Relaxed structures: Cmcm SrSn(010) on P-3m1 Er2O2Se(0001)

4 cells of SrSn(010) on 7 of Er2O2Se(0001), with [102] along [5-4-10]; the film is strained by −1.7% and −4.1% in the plane and +1.5% along its normal. The learned potential PET-MAD placed the film on the substrate, for up to three pairs of terminations. DFT then relaxed up to 6 Å on each side of the interface, with the rest of the substrate held and the rest of the film rigid, and the same atoms of each slab alone.

The interface (42 Er, 42 O, 21 Se, 16 Sn and 16 Sr atoms), relaxed in r2SCAN+rVV10:
137
Lattice="-1.8836 9.7874 0 -7.5344 -6.5249 0 0 0 44.8" pbc="T T F"
O -7.534 -4.35 7.068
O -5.651 -1.088 7.068
O -1.884 -1.088 7.068
O -7.534 2.175 7.068
O -3.767 2.175 7.068
O -5.651 5.437 7.068
O -1.884 5.437 7.068
Er -7.536 -2.176 7.652
Er -3.768 -2.176 7.652
Er -5.652 1.087 7.652
Er -1.885 1.087 7.652
Er -7.536 4.349 7.652
Er -3.768 4.349 7.652
Er -1.885 7.612 7.652
Se -5.651 -3.26 9.656
Se -7.535 0.002 9.656
Se -3.767 0.002 9.656
Se 0 0.002 9.656
Se -5.651 3.264 9.656
Se -1.884 3.264 9.656
Se -3.767 6.527 9.656
Er -7.538 -4.351 11.659
Er -5.654 -1.089 11.659
Er -1.887 -1.089 11.659
Er -7.538 2.174 11.659
Er -3.771 2.174 11.659
Er -5.654 5.436 11.659
Er -1.887 5.436 11.659
O -7.534 -2.175 12.251
O -3.767 -2.175 12.251
O -5.651 1.088 12.251
O -1.884 1.088 12.251
O -7.534 4.35 12.251
O -3.767 4.35 12.251
O -1.884 7.612 12.251
O -7.534 -4.35 13.935
O -5.651 -1.087 13.935
O -1.884 -1.087 13.935
O -7.534 2.175 13.935
O -3.767 2.175 13.935
O -5.651 5.438 13.935
O -1.884 5.438 13.935
Er -7.534 -2.175 14.492
Er -3.767 -2.175 14.492
Er -5.651 1.088 14.492
Er -1.884 1.088 14.492
Er -7.534 4.35 14.492
Er -3.767 4.35 14.492
Er -1.884 7.612 14.492
Se -5.651 -3.263 16.449
Se -7.534 0 16.449
Se -3.767 0 16.449
Se 0 0 16.449
Se -5.651 3.263 16.449
Se -1.884 3.263 16.449
Se -3.767 6.525 16.449
Er -7.534 -4.35 18.406
Er -5.651 -1.087 18.406
Er -1.884 -1.087 18.406
Er -7.534 2.175 18.406
Er -3.767 2.175 18.406
Er -5.651 5.438 18.406
Er -1.884 5.438 18.406
O -7.534 -2.175 18.963
O -3.767 -2.175 18.963
O -5.651 1.088 18.963
O -1.884 1.088 18.963
O -7.534 4.35 18.963
O -3.767 4.35 18.963
O -1.884 7.612 18.963
O -7.534 -4.35 20.647
O -5.651 -1.087 20.647
O -1.884 -1.087 20.647
O -7.534 2.175 20.647
O -3.767 2.175 20.647
O -5.651 5.438 20.647
O -1.884 5.438 20.647
Er -7.53 -2.171 21.198
Er -3.766 -2.182 21.195
Er -5.651 1.093 21.203
Er -1.877 1.087 21.194
Er -7.536 4.344 21.202
Er -3.773 4.354 21.206
Er -1.889 7.615 21.205
Se -5.594 -3.322 23.147
Se -3.728 -0.037 23.098
Se -7.581 0.06 23.143
Se -1.896 3.282 23.099
Se -9.39 3.223 23.228
Se -5.693 3.318 23.23
Se -3.792 6.536 23.292
Er -5.697 -1.108 24.879
Er -3.792 2.116 24.938
Er -7.556 -4.321 25.014
Er -1.855 5.39 25.123
Er -1.869 -1.006 25.261
Er -7.452 2.168 25.321
Er -5.587 5.51 25.438
O -7.522 -2.186 25.479
O -5.591 0.968 25.61
O -1.916 1.184 25.563
O -3.848 -1.99 25.793
O -3.681 4.195 25.814
O -7.551 4.457 25.874
O -1.825 7.571 25.872
Sr -4.605 -0.912 28.187
Sr -3.268 3.32 28.244
Sr -6.069 -5.023 28.355
Sr -1.867 7.326 28.365
Sn -7.72 -2.095 28.91
Sn -1.655 0.338 28.926
Sn -6.285 1.961 28.926
Sn -4.938 6.042 28.956
Sn -2.361 -1.68 30.907
Sn -7.066 -0.049 30.893
Sn -0.94 2.405 30.891
Sn -5.662 4.017 30.906
Sr -5.413 -2.895 31.625
Sr -3.998 1.171 31.592
Sr -2.592 5.242 31.641
Sr -8.719 2.804 31.663
Sr -2.356 -1.693 34.362
Sr -7.065 -0.062 34.362
Sr -0.943 2.385 34.362
Sr -5.652 4.017 34.362
Sn -5.417 -2.915 35.105
Sn -4.004 1.163 35.105
Sn -8.713 2.794 35.105
Sn -2.591 5.241 35.105
Sn -6.12 -4.954 37.075
Sn -4.707 -0.876 37.075
Sn -3.294 3.202 37.075
Sn -1.881 7.281 37.075
Sr -7.767 -2.101 37.634
Sr -1.645 0.346 37.634
Sr -6.354 1.977 37.634
Sr -4.941 6.055 37.634

The strained slab of Cmcm SrSn(010) alone (16 Sn and 16 Sr atoms), relaxed in r2SCAN+rVV10:
32
Lattice="-1.8836 9.7874 0 -7.5344 -6.5249 0 0 0 22.4" pbc="T T F"
Sr -6.127 -4.961 6.527
Sr -4.714 -0.883 6.527
Sr -3.301 3.195 6.527
Sr -1.889 7.274 6.527
Sn -7.775 -2.106 7.132
Sn -1.653 0.341 7.132
Sn -6.362 1.972 7.132
Sn -4.949 6.05 7.132
Sn -2.36 -1.698 9.094
Sn -7.069 -0.067 9.094
Sn -0.948 2.38 9.094
Sn -5.657 4.011 9.094
Sr -5.421 -2.922 9.846
Sr -4.009 1.156 9.846
Sr -8.717 2.787 9.846
Sr -2.596 5.234 9.846
Sr -2.363 -1.702 12.554
Sr -7.072 -0.071 12.554
Sr -0.95 2.376 12.554
Sr -5.659 4.007 12.554
Sn -5.424 -2.925 13.298
Sn -4.011 1.154 13.298
Sn -8.72 2.785 13.298
Sn -2.599 5.232 13.298
Sn -6.127 -4.963 15.267
Sn -4.714 -0.885 15.267
Sn -3.301 3.193 15.267
Sn -1.889 7.271 15.267
Sr -7.774 -2.11 15.826
Sr -1.652 0.337 15.826
Sr -6.361 1.968 15.826
Sr -4.949 6.046 15.826
